Relaxed structures from a DFT study of interstitial O at the coincidence interface of RhAl(110) with O-terminated α-quartz SiO2(0001)

They can include metastable forms and reference structures, such as a clean host or a free molecule. Learned potentials proposed many of the starting structures, and made any amorphous part.

A slab (Al61O73Rh61Si30, net moment 0.2 μB), relaxed in r2SCAN with the first 38 atoms held:
225
Lattice="0 8.4245 0 -14.8926 0 0 0 0 36.87" pbc="T T F"
Si -5.125 2.963 15.341
Si -7.641 7.001 15.289
Si -2.621 7.114 15.312
Si -10.2 2.523 15.372
Si -0.187 2.791 15.373
Si -12.622 6.789 15.406
O -1.437 8.027 15.895
O -3.936 3.695 16.121
O -11.61 2.44 16.175
O -14.025 6.661 16.205
O -8.972 6.839 16.205
O -6.437 7.47 16.239
O -1.427 2.673 16.416
O -6.325 2.757 16.416
O -9.073 2.814 16.507
O -14.063 3.468 16.507
O -3.625 6.866 16.564
O -11.574 7.216 16.624
Al -0.347 7.653 17.193
Al -12.498 3.417 17.413
Al -9.851 7.687 17.483
Al -3.614 3.521 17.828
Al -6.742 3.625 17.899
Al -0.682 3.595 17.859
Al -6.664 7.776 17.946
Al -9.608 3.59 18.023
Al -3.731 7.873 18.018
Rh -2.101 1.332 18.122
Al -12.581 7.77 18.12
Rh -14.122 1.272 18.214
Rh -8.294 1.284 18.189
Rh -11.154 1.368 18.217
Rh -5.258 1.433 18.183
Rh -11.219 5.459 18.215
Rh -14.065 5.607 18.196
Rh -8.239 5.644 18.19
Rh -5.18 5.597 18.221
Rh -2.212 5.625 18.195
O -5.846 6.014 6.226
O -2.731 1.045 6.5
O -6.633 4.816 6.553
O -11.149 5.575 6.605
O -4.083 1.052 6.691
O -8.402 1.531 6.672
O -13.614 1.511 6.812
O -1.954 4.699 6.771
O -5.285 6.303 7.556
O -10.147 6.405 7.562
O -12.605 2.351 7.746
O -7.522 2.24 7.822
Si -6.214 5.046 8.139
Si -8.516 1.004 8.199
Si -11.071 5.218 8.18
Si -3.423 1.288 8.256
Si -2.043 4.274 8.319
Si -13.465 1.126 8.38
O -2.784 2.795 8.416
O -10.398 3.88 8.718
O -7.956 8.014 8.654
O -12.766 8.187 8.822
O -2.74 8.33 8.813
O -5.386 3.92 8.893
O -9.788 1.349 9.124
O -0.625 3.981 9.093
O -2.643 5.592 9.108
O -4.758 1.391 9.219
O -7.37 5.517 9.158
O -12.259 5.627 9.188
O -14.658 1.453 9.409
Si -10.301 2.714 9.819
Si -7.879 6.895 9.815
Si -2.87 7.045 9.808
Si -12.749 6.988 9.907
Si -5.294 2.71 9.96
Si -0.334 2.797 10.135
O -11.739 2.402 10.497
O -9.329 6.583 10.472
O -14.211 6.78 10.522
O -4.34 6.974 10.494
O -6.756 2.416 10.601
O -1.678 2.396 10.929
O -9.27 3.174 10.971
O -1.805 7.323 11.016
O -6.885 7.434 10.966
O -4.259 3.166 11.12
O -11.748 7.341 11.13
O -14.117 3.278 11.207
Si -5.419 7.311 11.642
Si -12.658 2.886 11.743
Si -7.829 2.985 11.669
Si -10.258 7.105 11.689
Si -0.358 7.158 11.692
Si -2.861 2.932 11.885
O -9.686 0.087 12.221
O -7.355 4.413 12.237
O -5.085 0.286 12.393
O -12.021 4.201 12.414
O -14.745 0.049 12.514
O -2.445 4.346 12.544
O -5.459 6.128 12.749
O -12.725 1.701 12.841
O -0.381 5.969 12.784
O -7.978 1.953 12.906
O -10.265 6.045 12.925
O -3.009 1.807 13.024
Si -8.834 0.705 13.442
Si -6.398 4.995 13.406
Si -13.698 0.652 13.59
Si -4.084 0.744 13.583
Si -11.128 4.848 13.581
Si -1.359 4.96 13.559
O -5.507 3.805 14.016
O -0.425 3.775 14.144
O -3.326 7.839 14.069
O -7.843 8.045 14.074
O -10.203 3.736 14.287
O -12.766 7.932 14.273
O -9.88 1.149 14.603
O -7.31 5.574 14.605
O -12.12 5.424 14.738
O -14.468 1.42 14.797
O -4.812 1.447 14.834
O -2.076 5.683 14.8
Al -0.718 1.443 20.142
Al -6.706 1.46 20.132
Al -3.685 1.471 20.08
Rh -2.2 3.542 20.118
Rh -14.126 3.568 20.134
Al -6.683 5.682 20.123
Al -3.691 5.668 20.149
Al -0.728 5.674 20.113
Al -9.66 1.449 20.17
Al -12.637 1.463 20.166
Rh -11.141 3.545 20.185
Rh -8.149 3.574 20.157
Rh -5.185 3.569 20.158
Al -12.632 5.651 20.189
Al -9.666 5.677 20.16
Rh -14.135 7.744 20.19
Rh -11.118 7.767 20.184
Rh -8.162 7.779 20.183
Rh -5.186 7.797 20.161
Rh -2.221 7.8 20.171
Al -12.636 3.562 22.226
Al -9.662 3.568 22.226
Al -6.661 3.572 22.226
Al -3.695 3.566 22.209
Al -0.712 3.566 22.196
Rh -2.207 5.667 22.248
Al -12.634 7.777 22.219
Al -9.638 7.78 22.245
Al -6.685 7.788 22.221
Al -3.689 7.792 22.214
Al -0.728 7.778 22.229
Rh -14.122 1.458 22.255
Rh -11.145 1.46 22.287
Rh -8.165 1.481 22.271
Rh -5.182 1.466 22.255
Rh -2.211 1.481 22.262
Rh -14.13 5.672 22.27
Rh -11.139 5.677 22.277
Rh -8.159 5.672 22.27
Rh -5.187 5.691 22.259
Al -0.717 1.469 24.346
Rh -14.12 3.575 24.333
Rh -8.168 3.575 24.346
Rh -5.186 3.58 24.34
Rh -2.205 3.584 24.34
Al -3.697 5.678 24.346
Rh -14.121 7.787 24.333
Rh -11.138 7.785 24.349
Rh -8.161 7.795 24.35
Rh -5.19 7.79 24.35
Rh -2.213 7.785 24.337
Al -12.64 1.468 24.372
Al -9.659 1.471 24.371
Al -6.667 1.473 24.356
Al -3.691 1.476 24.365
Rh -11.143 3.578 24.355
Al -12.633 5.679 24.354
Al -9.648 5.68 24.363
Al -6.681 5.682 24.355
Al -0.718 5.68 24.355
Rh -14.131 1.455 26.422
Rh -11.145 1.472 26.433
Rh -8.166 1.47 26.421
Rh -5.188 1.503 26.435
Rh -2.184 1.477 26.423
Rh -14.107 5.695 26.4
Rh -11.138 5.679 26.421
Rh -8.167 5.685 26.421
Rh -5.198 5.654 26.42
Rh -2.216 5.675 26.412
Al -12.639 3.573 26.479
Al -9.654 3.576 26.491
Al -6.706 3.577 26.47
Al -3.693 3.573 26.48
Al -0.691 3.564 26.466
Al -12.611 7.793 26.458
Al -9.657 7.788 26.486
Al -6.678 7.79 26.482
Al -3.72 7.795 26.45
Al -0.712 7.803 26.472
Rh -11.15 3.556 28.48
Rh -8.161 3.575 28.487
Rh -14.123 3.668 28.46
Rh -2.216 3.659 28.521
Rh -14.098 7.688 28.474
Rh -2.209 7.699 28.466
Rh -11.148 7.797 28.477
Rh -8.167 7.787 28.478
Rh -5.2 7.802 28.459
Al -3.578 1.4 28.555
Al -12.767 1.474 28.639
Al -9.656 1.467 28.63
Al -6.695 1.461 28.649
Rh -5.2 3.56 28.552
Al -12.594 5.666 28.644
Al -9.665 5.678 28.631
Al -6.686 5.691 28.65
Al -3.739 5.74 28.562
Al -0.702 5.668 28.603
Rh -0.672 1.5 28.839
Al -0.713 8.132 30.34
Al -3.681 3.571 30.367

A slab (Al61O73Rh61Si30, net moment 0.1 μB), relaxed in r2SCAN with the first 38 atoms held:
225
Lattice="0 8.4245 0 -14.8926 0 0 0 0 36.87" pbc="T T F"
Si -5.125 2.963 15.341
Si -7.641 7.001 15.289
Si -2.621 7.114 15.312
Si -10.2 2.523 15.372
Si -0.187 2.791 15.373
Si -12.622 6.789 15.406
O -1.437 8.027 15.895
O -3.936 3.695 16.121
O -11.61 2.44 16.175
O -14.025 6.661 16.205
O -8.972 6.839 16.205
O -6.437 7.47 16.239
O -1.427 2.673 16.416
O -6.325 2.757 16.416
O -9.073 2.814 16.507
O -14.063 3.468 16.507
O -3.625 6.866 16.564
O -11.574 7.216 16.624
Al -0.347 7.653 17.193
Al -12.498 3.417 17.413
Al -9.851 7.687 17.483
Al -3.614 3.521 17.828
Al -6.742 3.625 17.899
Al -0.682 3.595 17.859
Al -6.664 7.776 17.946
Al -9.608 3.59 18.023
Al -3.731 7.873 18.018
Rh -2.101 1.332 18.122
Al -12.581 7.77 18.12
Rh -14.122 1.272 18.214
Rh -8.294 1.284 18.189
Rh -11.154 1.368 18.217
Rh -5.258 1.433 18.183
Rh -11.219 5.459 18.215
Rh -14.065 5.607 18.196
Rh -8.239 5.644 18.19
Rh -5.18 5.597 18.221
Rh -2.212 5.625 18.195
O -2.749 1.037 6.499
O -8.44 1.499 6.645
O -6.136 5.409 6.628
O -11.153 5.582 6.607
O -4.102 1.055 6.682
O -13.623 1.513 6.816
O -1.945 4.701 6.779
O -10.154 6.41 7.567
O -5.233 6.354 7.576
O -12.613 2.353 7.749
O -7.538 2.224 7.769
Si -8.527 0.997 8.18
Si -3.43 1.279 8.244
Si -6.11 5.15 8.224
Si -11.075 5.219 8.18
Si -2.045 4.264 8.332
Si -13.467 1.124 8.383
O -2.78 2.787 8.407
O -10.401 3.881 8.716
O -7.963 8.016 8.658
O -12.764 8.185 8.821
O -2.747 8.321 8.807
O -5.372 3.91 8.883
O -9.789 1.351 9.118
O -0.625 3.973 9.095
O -2.642 5.585 9.11
O -4.756 1.387 9.22
O -7.347 5.526 9.182
O -12.264 5.624 9.19
O -14.658 1.446 9.415
Si -10.3 2.715 9.815
Si -7.879 6.906 9.822
Si -2.874 7.041 9.807
Si -12.751 6.986 9.907
Si -5.294 2.707 9.957
Si -0.334 2.789 10.14
O -11.739 2.402 10.496
O -9.327 6.581 10.476
O -14.214 6.783 10.521
O -4.344 6.966 10.496
O -6.757 2.419 10.594
O -1.681 2.394 10.93
O -9.271 3.175 10.969
O -1.808 7.322 11.014
O -6.887 7.451 10.974
O -4.261 3.161 11.122
O -11.75 7.338 11.13
O -14.118 3.274 11.211
Si -5.421 7.315 11.644
Si -12.656 2.884 11.743
Si -7.829 2.985 11.664
Si -10.259 7.104 11.69
Si -0.361 7.159 11.69
Si -2.863 2.931 11.886
O -9.689 0.086 12.223
O -7.355 4.411 12.238
O -5.078 0.289 12.392
O -12.022 4.199 12.415
O -14.749 0.049 12.515
O -2.446 4.347 12.543
O -12.723 1.697 12.84
O -0.383 5.97 12.782
O -5.463 6.131 12.751
O -7.978 1.952 12.901
O -10.267 6.045 12.927
O -3.006 1.811 13.031
Si -8.834 0.705 13.44
Si -6.4 4.995 13.406
Si -13.698 0.651 13.589
Si -4.081 0.746 13.585
Si -11.129 4.848 13.581
Si -1.36 4.96 13.559
O -5.506 3.806 14.016
O -0.426 3.776 14.144
O -3.325 7.839 14.069
O -7.843 8.046 14.074
O -10.203 3.737 14.289
O -12.767 7.931 14.273
O -9.878 1.15 14.602
O -7.311 5.573 14.606
O -12.121 5.423 14.739
O -14.468 1.421 14.796
O -4.811 1.446 14.836
O -2.077 5.683 14.8
Al -0.718 1.443 20.142
Al -6.706 1.459 20.132
Al -3.685 1.47 20.082
Rh -2.199 3.541 20.118
Rh -14.126 3.568 20.134
Al -6.683 5.681 20.123
Al -3.691 5.668 20.148
Al -0.728 5.673 20.113
Al -9.661 1.449 20.172
Al -12.637 1.462 20.168
Rh -11.142 3.543 20.185
Rh -8.149 3.573 20.157
Rh -5.185 3.569 20.157
Al -12.632 5.651 20.188
Al -9.665 5.677 20.159
Rh -14.136 7.744 20.19
Rh -11.118 7.77 20.184
Rh -8.162 7.779 20.183
Rh -5.186 7.797 20.16
Rh -2.22 7.801 20.171
Al -12.637 3.562 22.226
Al -9.661 3.568 22.225
Al -6.66 3.571 22.226
Al -3.695 3.566 22.207
Al -0.712 3.565 22.196
Rh -2.208 5.667 22.247
Al -12.634 7.776 22.218
Al -9.637 7.78 22.244
Al -6.684 7.788 22.221
Al -3.688 7.791 22.212
Al -0.728 7.778 22.229
Rh -14.124 1.458 22.257
Rh -11.144 1.461 22.294
Rh -8.164 1.481 22.273
Rh -5.181 1.465 22.256
Rh -2.209 1.481 22.265
Rh -14.131 5.673 22.271
Rh -11.139 5.677 22.269
Rh -8.158 5.671 22.271
Rh -5.186 5.691 22.258
Rh -14.122 3.572 24.334
Rh -11.143 3.592 24.348
Rh -8.166 3.575 24.349
Rh -5.185 3.578 24.337
Rh -2.206 3.583 24.338
Al -3.698 5.677 24.345
Rh -14.122 7.79 24.336
Rh -11.138 7.771 24.344
Rh -5.19 7.79 24.348
Rh -2.214 7.784 24.336
Al -12.64 1.468 24.374
Al -9.659 1.47 24.37
Al -6.67 1.472 24.363
Al -3.691 1.476 24.365
Al -0.71 1.468 24.359
Al -12.633 5.679 24.353
Al -9.648 5.679 24.363
Al -6.677 5.681 24.354
Al -0.721 5.68 24.353
Rh -8.159 7.794 24.354
Rh -14.116 1.454 26.448
Rh -11.135 1.471 26.406
Rh -8.171 1.469 26.434
Rh -5.189 1.502 26.437
Rh -2.187 1.474 26.425
Rh -14.115 5.693 26.394
Rh -11.136 5.678 26.425
Rh -8.159 5.684 26.425
Rh -5.195 5.653 26.419
Rh -2.218 5.674 26.411
Al -12.61 7.799 26.45
Al -3.721 7.794 26.448
Al -12.64 3.566 26.474
Al -9.651 3.57 26.482
Al -6.701 3.574 26.467
Al -3.694 3.572 26.48
Al -0.697 3.56 26.461
Al -9.655 7.792 26.48
Al -6.673 7.791 26.482
Al -0.718 7.804 26.467
Rh -8.159 3.561 28.482
Rh -14.136 3.669 28.45
Rh -11.144 3.656 28.455
Rh -2.22 3.661 28.523
Rh -14.103 7.685 28.458
Rh -11.151 7.694 28.457
Rh -2.215 7.696 28.469
Rh -8.169 7.798 28.475
Rh -5.196 7.8 28.46
Al -3.579 1.402 28.556
Rh -5.199 3.561 28.554
Al -12.621 5.663 28.623
Al -9.65 5.679 28.616
Al -6.678 5.691 28.648
Al -3.743 5.737 28.564
Al -0.711 5.67 28.6
Al -9.666 1.46 28.68
Al -6.677 1.459 28.652
Al -12.828 1.475 28.764
Rh -0.669 1.495 28.846
O -11.228 1.495 29.579
Al -0.704 8.12 30.336
Al -3.682 3.571 30.367
